Relaxed structures from a DFT study of Tc on In's site in In2O3 (Ia-3)

They can include metastable forms and reference structures, such as a clean host or a free molecule. Learned potentials proposed many of the starting structures, and made any amorphous part.

A periodic cell (In63O96Tc, charge +3, net moment 1 μB), relaxed in HSE06:
160
Lattice="-10.1395 0 10.1395 -10.1395 0 -10.1395 0 -10.1395 -10.1395" pbc="T T T"
In -10.459 -10.108 -17.714
O -8.944 -9.009 -16.77
O -11.716 -8.921 -16.361
In -10.117 -7.581 -15.528
In -7.605 -9.802 -15.209
O -13.649 -8.935 -14.094
O -9.026 -8.582 -14.01
O -11.26 -6.631 -14.01
O -6.266 -9.009 -13.649
In -14.87 -10.138 -12.672
In -4.752 -10.108 -12.704
In -12.672 -7.603 -12.662
In -7.623 -7.595 -12.688
In -10.472 -5.077 -12.676
O -11.322 -9.024 -11.702
O -8.944 -6.188 -11.696
O -6.175 -6.635 -11.373
O -14.089 -8.578 -11.336
O -3.873 -8.606 -11.278
O -11.702 -6.243 -11.251
O -11.265 -3.478 -11.336
O -8.544 -8.943 -11.236
In -10.139 -7.61 -10.473
Tc -2.535 -9.891 -10.139
In -12.675 -9.807 -10.139
In -7.606 -5.416 -10.147
In -12.675 -4.712 -10.139
In -5.087 -7.553 -9.862
In -15.211 -7.61 -9.806
In -10.076 -2.591 -9.828
O -11.797 -1.051 -9.159
O -6.482 -8.957 -9.025
O -16.806 -8.943 -9.043
O -1.199 -8.606 -9.001
O -3.503 -6.355 -9.03
O -13.648 -6.243 -9.028
O -8.56 -3.891 -9.016
O -3.652 -9.346 -8.863
O -11.261 -8.578 -8.943
O -9.007 -6.646 -8.938
O -14.085 -3.478 -8.942
O -14.028 -9.024 -8.577
O -16.406 -6.188 -8.582
O -6.253 -6.19 -8.591
O -11.323 -3.869 -8.579
O -9.023 -1.132 -8.597
In -10.48 -10.138 -7.606
In -17.727 -7.595 -7.59
In -12.678 -7.603 -7.616
In -7.584 -7.597 -7.597
In -2.451 -7.521 -7.589
In -14.878 -5.077 -7.603
In -9.792 -5.069 -7.598
In -4.74 -5.072 -7.587
In -12.697 -2.558 -7.568
In -7.606 -2.536 -7.593
O -14.015 -1.071 -6.676
O -8.922 -9.022 -6.637
O -11.335 -6.169 -6.642
O -1.171 -6.153 -6.612
O -16.406 -3.953 -6.64
O -6.27 -3.958 -6.627
O -16.324 -8.582 -6.269
O -6.148 -8.591 -6.285
O -3.939 -6.663 -6.287
O -14.09 -6.631 -6.269
O -9.036 -3.495 -6.27
O -11.275 -1.541 -6.324
O -11.701 -8.935 -6.185
O -18.706 -6.261 -6.18
O -8.573 -6.268 -6.179
O -13.659 -3.864 -6.18
O -3.511 -3.881 -6.17
O -6.639 -1.195 -6.186
In -10.143 -7.605 -5.42
In -15.22 -2.539 -5.405
In -5.069 -2.53 -5.4
In -7.605 -9.793 -5.07
In -12.67 -5.406 -5.087
In -2.54 -5.406 -5.052
In -17.745 -4.725 -5.07
In -7.605 -4.725 -5.07
In -12.683 -0.321 -5.069
In -15.233 -7.581 -4.751
In -5.068 -7.605 -4.72
In -10.142 -2.53 -4.739
O -16.784 -6.261 -3.959
O -6.638 -6.268 -3.96
O -11.699 -3.881 -3.97
O -1.552 -3.864 -3.96
O -8.571 -1.195 -3.953
O -13.634 -8.921 -3.918
O -9.063 -8.591 -3.854
O -11.272 -6.663 -3.852
O -16.323 -3.503 -3.877
O -6.175 -3.495 -3.869
O -14.092 -1.559 -3.896
O -3.936 -1.541 -3.815
O -6.289 -9.021 -3.502
O -14.04 -6.153 -3.527
O -3.875 -6.169 -3.497
O -19.083 -3.953 -3.499
O -8.94 -3.959 -3.513
O -11.332 -1.119 -3.534
In -12.76 -7.521 -2.551
In -10.471 -5.072 -2.552
In -2.513 -2.558 -2.571
In -7.626 -7.597 -2.543
In -5.419 -5.069 -2.541
In -15.565 -5.046 -2.546
In -17.719 -2.547 -2.54
In -12.676 -2.544 -2.545
In -7.604 -2.536 -2.546
In -9.796 -0.005 -2.531
O -14.004 -3.975 -1.559
O -3.887 -3.869 -1.56
O -16.411 -1.102 -1.559
O -8.958 -6.19 -1.548
O -6.187 -1.132 -1.543
O -11.559 -9.345 -1.276
O -6.203 -6.646 -1.201
O -11.251 -3.546 -1.202
O -19.137 -1.585 -1.199
O -9.001 -1.569 -1.198
O -8.728 -8.957 -1.115
O -11.708 -6.355 -1.109
O -16.768 -3.876 -1.108
O -6.65 -3.891 -1.124
O -13.643 -1.21 -1.122
O -3.413 -1.051 -0.98
In -10.124 -7.553 -0.278
In -5.135 -2.591 -0.311
In -15.207 -2.538 -0.332
In -7.604 -5.416 0.007
In -12.675 -4.739 0
In -17.755 -0.341 0.001
In -7.595 -0.341 -0.001
In -10.143 -2.538 0.332
O -8.582 -3.876 1.108
O -11.707 -1.209 1.122
O -9.035 -6.635 1.233
O -14.099 -3.546 1.202
O -16.349 -1.568 1.198
O -6.213 -1.585 1.2
O -11.346 -3.975 1.559
O -8.939 -1.102 1.56
In -9.785 -5.046 2.546
In -12.674 -2.544 2.545
In -7.631 -2.547 2.54
In -15.554 -0.005 2.531
In -5.473 -0.067 2.56
O -14.018 -1.119 3.534
O -9.027 -3.503 3.877
O -11.258 -1.559 3.896
O -6.651 -1.213 3.969
In -12.667 -0.321 5.069
In -10.13 -2.539 5.405
O -8.56 -1.213 6.171
O -11.335 -1.071 6.677
In -9.738 -0.067 7.58

A periodic cell (In63O96Tc, charge +2, net moment 2 μB), relaxed in HSE06:
160
Lattice="-10.1395 0 10.1395 -10.1395 0 -10.1395 0 -10.1395 -10.1395" pbc="T T T"
In -10.478 -10.121 -17.731
O -8.951 -9.018 -16.779
O -11.713 -8.934 -16.352
In -10.128 -7.593 -15.542
In -7.605 -9.799 -15.209
O -13.647 -8.937 -14.094
O -9.023 -8.579 -14.015
O -11.258 -6.633 -14.015
O -6.26 -9.018 -13.639
In -14.869 -10.138 -12.674
In -4.732 -10.121 -12.687
In -12.673 -7.602 -12.667
In -7.613 -7.601 -12.682
In -10.475 -5.075 -12.677
O -11.325 -9.023 -11.705
O -8.942 -6.188 -11.7
O -6.168 -6.646 -11.356
O -14.091 -8.575 -11.335
O -3.871 -8.616 -11.268
O -11.703 -6.248 -11.253
O -11.261 -3.487 -11.335
O -8.554 -8.946 -11.243
In -10.138 -7.608 -10.477
In -12.675 -9.801 -10.139
Tc -2.535 -9.83 -10.139
In -7.603 -5.417 -10.143
In -12.675 -4.714 -10.139
In -15.212 -7.608 -9.801
In -5.073 -7.58 -9.831
In -10.106 -2.561 -9.817
O -11.794 -1.068 -9.144
O -6.538 -8.954 -9.022
O -16.796 -8.946 -9.036
O -1.2 -8.617 -9.01
O -3.507 -6.313 -9.027
O -13.646 -6.248 -9.026
O -8.569 -3.885 -9.021
O -11.259 -8.575 -8.944
O -9.013 -6.643 -8.94
O -14.089 -3.487 -8.944
O -3.696 -9.194 -8.78
O -14.024 -9.023 -8.574
O -16.408 -6.188 -8.579
O -6.256 -6.192 -8.584
O -11.329 -3.882 -8.577
O -9.005 -1.128 -8.589
In -10.481 -10.138 -7.605
In -17.736 -7.601 -7.596
In -12.677 -7.602 -7.611
In -7.59 -7.602 -7.598
In -2.501 -7.57 -7.601
In -14.875 -5.075 -7.602
In -9.795 -5.066 -7.603
In -4.735 -5.069 -7.595
In -12.698 -2.539 -7.591
In -7.608 -2.537 -7.598
O -14.017 -1.083 -6.663
O -8.928 -9.023 -6.633
O -11.335 -6.17 -6.64
O -1.187 -6.178 -6.633
O -16.407 -3.955 -6.639
O -6.268 -3.957 -6.63
O -16.327 -8.579 -6.264
O -6.15 -8.59 -6.286
O -3.948 -6.658 -6.281
O -14.092 -6.633 -6.263
O -9.032 -3.498 -6.268
O -11.271 -1.553 -6.314
O -11.703 -8.937 -6.185
O -18.711 -6.263 -6.183
O -8.573 -6.268 -6.181
O -13.654 -3.866 -6.183
O -3.508 -3.88 -6.175
O -6.639 -1.196 -6.186
In -10.14 -7.604 -5.417
In -15.218 -2.536 -5.41
In -5.068 -2.532 -5.402
In -7.605 -9.801 -5.07
In -12.675 -5.41 -5.076
In -2.535 -5.41 -5.063
In -17.745 -4.728 -5.07
In -7.605 -4.726 -5.07
In -12.681 -0.329 -5.07
In -15.221 -7.593 -4.736
In -5.07 -7.604 -4.722
In -10.142 -2.532 -4.738
O -16.778 -6.263 -3.956
O -6.638 -6.267 -3.958
O -11.702 -3.88 -3.964
O -1.557 -3.866 -3.956
O -8.571 -1.196 -3.953
O -13.636 -8.934 -3.926
O -9.061 -8.59 -3.853
O -11.262 -6.658 -3.858
O -16.322 -3.505 -3.876
O -6.178 -3.498 -3.871
O -14.092 -1.56 -3.891
O -3.939 -1.553 -3.825
O -6.282 -9.023 -3.506
O -14.023 -6.178 -3.506
O -3.875 -6.17 -3.499
O -19.082 -3.955 -3.501
O -8.942 -3.957 -3.51
O -11.331 -1.117 -3.529
In -12.709 -7.57 -2.538
In -7.62 -7.601 -2.541
In -15.556 -5.059 -2.541
In -10.476 -5.07 -2.544
In -5.415 -5.066 -2.537
In -17.728 -2.544 -2.539
In -12.676 -2.539 -2.542
In -7.603 -2.537 -2.541
In -2.513 -2.539 -2.549
In -9.794 -0.003 -2.534
O -8.955 -6.192 -1.556
O -14.007 -3.965 -1.562
O -3.881 -3.882 -1.562
O -16.408 -1.107 -1.562
O -6.205 -1.128 -1.55
O -11.514 -9.194 -1.359
O -6.197 -6.643 -1.2
O -11.252 -3.525 -1.2
O -19.148 -1.578 -1.196
O -9.005 -1.568 -1.196
O -8.672 -8.954 -1.117
O -11.704 -6.313 -1.112
O -16.769 -3.88 -1.112
O -6.641 -3.885 -1.118
O -13.643 -1.202 -1.121
O -3.417 -1.068 -0.995
In -10.137 -7.58 -0.308
In -5.104 -2.561 -0.322
In -15.208 -2.536 -0.337
In -7.607 -5.417 0.003
In -12.675 -4.732 0
In -17.752 -0.343 0
In -7.598 -0.343 0
In -10.142 -2.536 0.338
O -8.58 -3.88 1.112
O -11.707 -1.201 1.121
O -9.042 -6.646 1.217
O -14.098 -3.525 1.2
O -16.344 -1.567 1.196
O -6.201 -1.578 1.197
O -11.343 -3.965 1.562
O -8.941 -1.107 1.562
In -9.794 -5.059 2.541
In -12.674 -2.539 2.542
In -7.622 -2.544 2.539
In -15.555 -0.003 2.534
In -5.436 -0.041 2.534
O -14.019 -1.117 3.529
O -9.028 -3.505 3.876
O -11.258 -1.56 3.891
O -6.642 -1.205 3.957
In -12.669 -0.329 5.07
In -10.131 -2.536 5.41
O -8.568 -1.205 6.183
O -11.333 -1.083 6.663
In -9.774 -0.041 7.606

A periodic cell (In63O96Tc, charge +1, net moment 3 μB), relaxed in HSE06:
160
Lattice="-10.1395 0 10.1395 -10.1395 0 -10.1395 0 -10.1395 -10.1395" pbc="T T T"
O -8.985 -9.025 -16.774
O -11.809 -8.882 -16.417
In -10.14 -7.617 -15.562
In -7.607 -9.801 -15.203
O -13.633 -8.95 -14.095
O -11.255 -6.635 -14.054
O -9.031 -8.577 -14.018
O -6.264 -9.023 -13.64
In -12.672 -7.608 -12.677
In -7.605 -7.605 -12.674
In -10.479 -5.064 -12.676
O -11.33 -9.02 -11.707
O -8.947 -6.186 -11.709
O -14.091 -8.573 -11.337
O -3.955 -8.574 -11.294
O -6.179 -6.632 -11.33
O -11.705 -6.261 -11.275
O -11.256 -3.5 -11.333
O -8.564 -8.943 -11.248
In -10.136 -7.605 -10.483
In -12.673 -9.796 -10.138
In -2.548 -9.786 -10.139
In -7.603 -5.409 -10.145
In -12.675 -4.726 -10.144
In -15.209 -7.607 -9.796
In -5.071 -7.593 -9.786
In -10.135 -2.533 -9.8
O -16.778 -8.949 -9.02
O -6.595 -8.947 -9.016
O -13.642 -6.263 -9.027
O -8.571 -3.876 -9.023
O -11.705 -1.155 -9.024
O -11.253 -8.571 -8.946
O -1.209 -8.47 -8.881
O -9.005 -6.635 -8.948
O -3.401 -6.328 -8.931
O -14.091 -3.502 -8.949
O -14.017 -9.027 -8.571
O -16.408 -6.189 -8.573
O -6.225 -6.185 -8.574
O -11.331 -3.934 -8.574
O -8.95 -1.109 -8.577
O -3.812 -8.932 -8.47
In -10.483 -10.138 -7.602
In -5.413 -10.131 -7.584
In -17.748 -7.608 -7.608
In -12.675 -7.605 -7.604
In -7.602 -7.601 -7.601
Tc -2.536 -7.605 -7.604
In -14.867 -5.071 -7.607
In -9.796 -5.065 -7.604
In -4.717 -5.07 -7.592
In -12.678 -2.532 -7.608
In -7.605 -2.535 -7.604
In -10.493 0 -7.616
O -1.259 -6.278 -6.739
O -8.942 -9.021 -6.636
O -11.333 -6.182 -6.638
O -16.41 -3.958 -6.637
O -6.261 -3.961 -6.631
O -14.02 -1.114 -6.647
O -16.345 -8.574 -6.261
O -6.184 -8.562 -6.259
O -3.862 -6.739 -6.327
O -14.097 -6.638 -6.263
O -9.031 -3.494 -6.266
O -11.263 -1.525 -6.262
O -11.708 -8.946 -6.182
O -18.755 -6.262 -6.193
O -8.573 -6.26 -6.189
O -13.643 -3.872 -6.188
O -3.505 -3.915 -6.184
O -6.64 -1.194 -6.186
In -10.141 -7.602 -5.413
In -15.216 -2.541 -5.413
In -5.076 -2.537 -5.408
In -7.611 -9.796 -5.063
In -12.677 -5.413 -5.071
In -2.524 -5.423 -5.069
In -17.754 -4.727 -5.072
In -7.61 -4.726 -5.066
In -12.695 -0.343 -5.078
In -15.214 -7.605 -4.726
In -5.062 -7.625 -4.727
In -10.143 -2.526 -4.727
O -16.786 -6.266 -3.96
O -6.627 -6.271 -3.966
O -11.708 -3.87 -3.958
O -1.563 -3.879 -3.961
O -8.576 -1.194 -3.952
O -13.645 -8.949 -3.934
O -9.029 -8.572 -3.869
O -11.259 -6.636 -3.871
O -16.328 -3.507 -3.877
O -6.188 -3.506 -3.875
O -14.099 -1.567 -3.878
O -3.954 -1.57 -3.876
O -6.261 -9.029 -3.502
O -14.02 -6.189 -3.502
O -3.878 -6.193 -3.545
O -19.085 -3.952 -3.505
O -8.947 -3.952 -3.507
O -11.341 -1.104 -3.513
In -9.798 -10.137 -2.526
In -12.678 -7.601 -2.531
In -7.605 -7.605 -2.535
In -15.554 -5.067 -2.54
In -10.484 -5.064 -2.541
In -5.413 -5.073 -2.543
In -17.743 -2.533 -2.536
In -12.675 -2.535 -2.535
In -7.607 -2.537 -2.533
In -2.536 -2.535 -2.535
In -14.866 -0.006 -2.529
In -9.796 -0.003 -2.529
In -4.732 -0.006 -2.533
O -8.949 -6.181 -1.567
O -14.009 -3.966 -1.556
O -3.874 -3.961 -1.575
O -16.403 -1.118 -1.562
O -6.265 -1.118 -1.564
O -11.333 -9.016 -1.524
O -6.182 -6.637 -1.2
O -11.251 -3.502 -1.191
O -19.162 -1.564 -1.194
O -9.022 -1.563 -1.193
O -8.584 -8.939 -1.103
O -11.717 -6.259 -1.114
O -16.774 -3.876 -1.117
O -6.633 -3.877 -1.118
O -13.642 -1.2 -1.111
O -3.508 -1.19 -1.108
In -10.148 -7.584 -0.342
In -15.207 -2.544 -0.342
In -5.073 -2.54 -0.344
In -7.599 -5.413 -0.006
In -12.655 -4.727 0.008
In -17.74 -0.344 -0.003
In -7.596 -0.342 0.003
In -10.134 -2.529 0.344
O -8.573 -3.879 1.111
O -11.707 -1.198 1.119
O -9.026 -6.647 1.19
O -14.087 -3.545 1.193
O -16.319 -1.576 1.197
O -6.174 -1.556 1.201
O -11.33 -3.956 1.578
O -8.94 -1.111 1.568
In -9.797 -5.078 2.515
In -12.672 -2.538 2.539
In -7.605 -2.535 2.535
In -15.554 -0.004 2.535
O -14.019 -1.136 3.505
O -9.036 -3.513 3.869
O -11.26 -1.567 3.88
O -6.638 -1.191 3.959
In -12.675 -0.344 5.074
In -10.137 -2.53 5.414
O -8.578 -1.193 6.188
O -11.337 -1.109 6.646

A periodic cell (In63O96Tc, charge +3, net moment 1 μB), relaxed in DD-r2SCAN (23.2% exact exchange):
160
Lattice="-10.079 0 10.079 -10.079 0 -10.079 0 -10.079 -10.079" pbc="T T T"
In -10.394 -10.048 -17.606
O -8.888 -8.956 -16.67
O -11.646 -8.867 -16.262
In -10.058 -7.535 -15.435
In -7.56 -9.742 -15.118
O -13.566 -8.878 -14.012
O -8.976 -8.53 -13.925
O -11.19 -6.591 -13.924
O -6.232 -8.956 -13.566
In -14.781 -10.077 -12.597
In -4.726 -10.048 -12.629
In -12.596 -7.557 -12.586
In -7.579 -7.547 -12.613
In -10.41 -5.044 -12.6
O -11.258 -8.971 -11.632
O -8.889 -6.145 -11.627
O -14.008 -8.525 -11.27
O -6.134 -6.596 -11.307
O -11.198 -3.455 -11.271
O -8.493 -8.885 -11.166
O -3.851 -8.558 -11.209
O -11.632 -6.207 -11.18
In -10.079 -7.563 -10.41
Tc -2.52 -9.831 -10.078
In -12.599 -9.747 -10.078
In -7.56 -5.382 -10.086
In -12.599 -4.684 -10.078
In -5.057 -7.508 -9.801
In -10.017 -2.573 -9.77
In -15.12 -7.563 -9.746
O -11.726 -1.052 -9.102
O -16.705 -8.885 -8.99
O -6.447 -8.901 -8.974
O -3.48 -6.318 -8.979
O -13.566 -6.207 -8.976
O -8.507 -3.864 -8.965
O -1.19 -8.558 -8.947
O -11.19 -8.525 -8.887
O -8.956 -6.606 -8.883
O -14.001 -3.455 -8.886
O -3.634 -9.285 -8.801
O -13.941 -8.971 -8.525
O -16.31 -6.145 -8.53
O -6.217 -6.149 -8.54
O -11.256 -3.849 -8.527
O -8.966 -1.121 -8.545
In -10.418 -10.077 -7.56
In -12.602 -7.557 -7.57
In -7.539 -7.551 -7.553
In -14.789 -5.044 -7.557
In -9.733 -5.038 -7.554
In -17.62 -7.547 -7.543
In -2.442 -7.481 -7.543
In -4.712 -5.041 -7.542
In -12.618 -2.542 -7.522
In -7.561 -2.52 -7.548
O -8.867 -8.97 -6.598
O -11.269 -6.128 -6.602
O -1.168 -6.116 -6.574
O -16.31 -3.929 -6.601
O -6.235 -3.936 -6.588
O -13.925 -1.061 -6.635
O -3.919 -6.623 -6.251
O -11.201 -1.533 -6.285
O -16.223 -8.53 -6.232
O -6.108 -8.537 -6.25
O -14.008 -6.591 -6.233
O -8.984 -3.473 -6.234
O -11.633 -8.878 -6.144
O -18.594 -6.223 -6.139
O -8.52 -6.232 -6.14
O -3.49 -3.855 -6.13
O -13.576 -3.839 -6.139
O -6.601 -1.189 -6.146
In -10.081 -7.558 -5.387
In -15.128 -2.521 -5.372
In -5.039 -2.514 -5.368
In -12.595 -5.373 -5.055
In -7.56 -9.734 -5.039
In -2.525 -5.373 -5.022
In -17.639 -4.694 -5.039
In -7.56 -4.696 -5.039
In -12.605 -0.319 -5.036
In -5.039 -7.558 -4.69
In -15.141 -7.535 -4.721
In -10.08 -2.514 -4.71
O -13.552 -8.867 -3.895
O -16.684 -6.223 -3.938
O -6.6 -6.232 -3.937
O -11.63 -3.855 -3.947
O -1.543 -3.839 -3.939
O -16.223 -3.479 -3.852
O -14.01 -1.548 -3.869
O -8.519 -1.189 -3.932
O -9.012 -8.537 -3.828
O -11.201 -6.623 -3.827
O -6.136 -3.473 -3.843
O -3.919 -1.533 -3.792
O -6.253 -8.97 -3.48
O -13.952 -6.116 -3.503
O -3.85 -6.128 -3.475
O -18.968 -3.929 -3.477
O -8.885 -3.936 -3.49
O -11.266 -1.109 -3.51
In -2.501 -2.542 -2.555
In -7.58 -7.551 -2.525
In -12.677 -7.481 -2.535
In -15.471 -5.014 -2.531
In -10.408 -5.041 -2.536
In -5.386 -5.038 -2.523
In -17.615 -2.529 -2.524
In -12.6 -2.528 -2.528
In -7.559 -2.52 -2.529
In -9.738 -0.004 -2.514
O -3.864 -3.849 -1.55
O -16.316 -1.091 -1.55
O -8.903 -6.149 -1.538
O -13.918 -3.953 -1.55
O -6.154 -1.121 -1.532
O -11.486 -9.285 -1.277
O -6.164 -6.606 -1.194
O -11.181 -3.523 -1.195
O -19.029 -1.573 -1.195
O -8.951 -1.558 -1.191
O -8.672 -8.901 -1.104
O -11.64 -6.318 -1.098
O -6.612 -3.864 -1.113
O -16.669 -3.849 -1.1
O -13.561 -1.203 -1.111
O -3.393 -1.052 -0.976
In -10.063 -7.508 -0.277
In -5.103 -2.573 -0.308
In -15.116 -2.521 -0.329
In -7.56 -5.382 0.009
In -12.599 -4.712 0.001
In -17.649 -0.336 0.001
In -7.55 -0.336 0.001
In -10.083 -2.521 0.331
O -8.53 -3.85 1.101
O -11.637 -1.203 1.113
O -8.986 -6.596 1.23
O -14.017 -3.523 1.196
O -16.248 -1.558 1.193
O -6.17 -1.573 1.196
O -11.281 -3.953 1.551
O -8.883 -1.091 1.552
In -9.728 -5.014 2.533
In -12.599 -2.528 2.529
In -7.584 -2.529 2.526
In -5.435 -0.061 2.544
In -15.461 -0.004 2.516
O -13.933 -1.109 3.511
O -8.975 -3.479 3.853
O -11.189 -1.548 3.87
O -6.609 -1.205 3.948
In -12.594 -0.319 5.038
In -10.071 -2.521 5.374
O -8.511 -1.205 6.133
O -11.273 -1.061 6.637
In -9.685 -0.061 7.536

A periodic cell (In63O96Tc, charge +2, net moment 2 μB), relaxed in DD-r2SCAN (23.2% exact exchange):
160
Lattice="-10.079 0 10.079 -10.079 0 -10.079 0 -10.079 -10.079" pbc="T T T"
In -10.413 -10.062 -17.623
O -8.894 -8.966 -16.679
O -11.643 -8.879 -16.253
In -10.069 -7.547 -15.448
In -7.56 -9.741 -15.118
O -13.564 -8.88 -14.013
O -8.973 -8.527 -13.929
O -11.188 -6.592 -13.929
O -6.226 -8.966 -13.557
In -14.78 -10.076 -12.598
In -4.707 -10.062 -12.612
In -12.597 -7.556 -12.592
In -7.569 -7.553 -12.607
In -10.412 -5.043 -12.601
O -11.261 -8.971 -11.635
O -8.886 -6.147 -11.63
O -14.01 -8.522 -11.269
O -6.127 -6.607 -11.291
O -11.192 -3.465 -11.269
O -8.503 -8.888 -11.173
O -3.851 -8.568 -11.202
O -11.634 -6.212 -11.183
In -10.078 -7.561 -10.414
Tc -2.52 -9.774 -10.078
In -12.599 -9.742 -10.078
In -7.557 -5.383 -10.082
In -12.599 -4.687 -10.078
In -5.044 -7.534 -9.771
In -10.047 -2.545 -9.759
In -15.121 -7.561 -9.743
O -11.72 -1.071 -9.086
O -16.696 -8.888 -8.984
O -6.503 -8.897 -8.971
O -1.19 -8.568 -8.954
O -3.484 -6.278 -8.976
O -13.565 -6.212 -8.974
O -8.516 -3.859 -8.97
O -11.188 -8.522 -8.888
O -8.962 -6.603 -8.884
O -14.006 -3.465 -8.888
O -3.68 -9.139 -8.719
O -13.938 -8.971 -8.522
O -6.22 -6.151 -8.532
O -16.312 -6.147 -8.527
O -11.262 -3.863 -8.525
O -8.947 -1.118 -8.538
In -10.418 -10.076 -7.559
In -12.601 -7.556 -7.565
In -7.545 -7.556 -7.554
In -2.489 -7.526 -7.554
In -14.786 -5.043 -7.556
In -9.737 -5.036 -7.558
In -7.562 -2.521 -7.553
In -17.63 -7.553 -7.55
In -4.706 -5.038 -7.55
In -12.619 -2.524 -7.544
O -8.873 -8.971 -6.593
O -11.27 -6.13 -6.6
O -1.183 -6.139 -6.594
O -16.311 -3.932 -6.599
O -6.233 -3.935 -6.591
O -13.929 -1.073 -6.622
O -6.11 -8.537 -6.25
O -11.198 -1.544 -6.276
O -16.226 -8.527 -6.228
O -14.01 -6.593 -6.228
O -3.928 -6.618 -6.245
O -8.981 -3.477 -6.233
O -11.634 -8.88 -6.144
O -18.599 -6.226 -6.142
O -8.521 -6.231 -6.142
O -3.487 -3.854 -6.135
O -13.571 -3.84 -6.143
O -6.6 -1.19 -6.146
In -10.079 -7.557 -5.384
In -15.127 -2.519 -5.377
In -5.039 -2.516 -5.369
In -7.56 -9.742 -5.039
In -12.599 -5.377 -5.045
In -2.52 -5.377 -5.032
In -17.639 -4.698 -5.039
In -7.56 -4.697 -5.039
In -12.604 -0.326 -5.038
In -5.04 -7.557 -4.693
In -15.13 -7.547 -4.708
In -10.081 -2.516 -4.709
O -13.555 -8.879 -3.904
O -16.678 -6.226 -3.935
O -6.599 -6.231 -3.936
O -11.632 -3.854 -3.942
O -1.548 -3.84 -3.935
O -16.222 -3.482 -3.851
O -14.01 -1.55 -3.864
O -8.519 -1.19 -3.932
O -9.01 -8.537 -3.828
O -11.192 -6.618 -3.833
O -6.139 -3.477 -3.845
O -3.921 -1.544 -3.802
O -6.246 -8.971 -3.485
O -13.937 -6.139 -3.484
O -3.85 -6.13 -3.478
O -18.967 -3.932 -3.479
O -8.887 -3.935 -3.487
O -11.265 -1.107 -3.505
In -7.574 -7.556 -2.524
In -12.631 -7.526 -2.524
In -15.462 -5.027 -2.526
In -10.413 -5.038 -2.528
In -5.383 -5.036 -2.52
In -17.623 -2.526 -2.523
In -12.599 -2.523 -2.526
In -7.557 -2.521 -2.524
In -2.5 -2.524 -2.534
In -9.737 -0.003 -2.517
O -13.921 -3.943 -1.553
O -3.857 -3.863 -1.552
O -16.313 -1.097 -1.553
O -8.9 -6.151 -1.545
O -6.172 -1.118 -1.54
O -11.44 -9.139 -1.359
O -6.157 -6.603 -1.193
O -11.182 -3.503 -1.193
O -19.039 -1.566 -1.191
O -8.955 -1.557 -1.19
O -8.617 -8.897 -1.106
O -11.635 -6.278 -1.102
O -16.67 -3.854 -1.103
O -6.603 -3.859 -1.107
O -13.561 -1.196 -1.111
O -3.4 -1.071 -0.992
In -10.076 -7.534 -0.307
In -15.117 -2.52 -0.335
In -5.073 -2.545 -0.319
In -7.563 -5.383 0.005
In -12.599 -4.705 0.001
In -17.645 -0.338 0
In -7.553 -0.338 0.001
In -10.081 -2.52 0.336
O -8.529 -3.854 1.104
O -11.637 -1.196 1.112
O -8.992 -6.607 1.213
O -14.016 -3.504 1.194
O -16.243 -1.557 1.191
O -6.159 -1.566 1.193
O -11.277 -3.943 1.554
O -8.885 -1.097 1.554
In -9.737 -5.027 2.527
In -12.599 -2.523 2.527
In -7.575 -2.526 2.525
In -15.462 -0.003 2.519
In -5.4 -0.036 2.519
O -13.933 -1.107 3.506
O -8.977 -3.482 3.852
O -11.188 -1.55 3.865
O -6.601 -1.197 3.936
In -12.595 -0.326 5.039
In -10.072 -2.519 5.378
O -8.519 -1.197 6.144
O -11.27 -1.073 6.623
In -9.719 -0.036 7.561
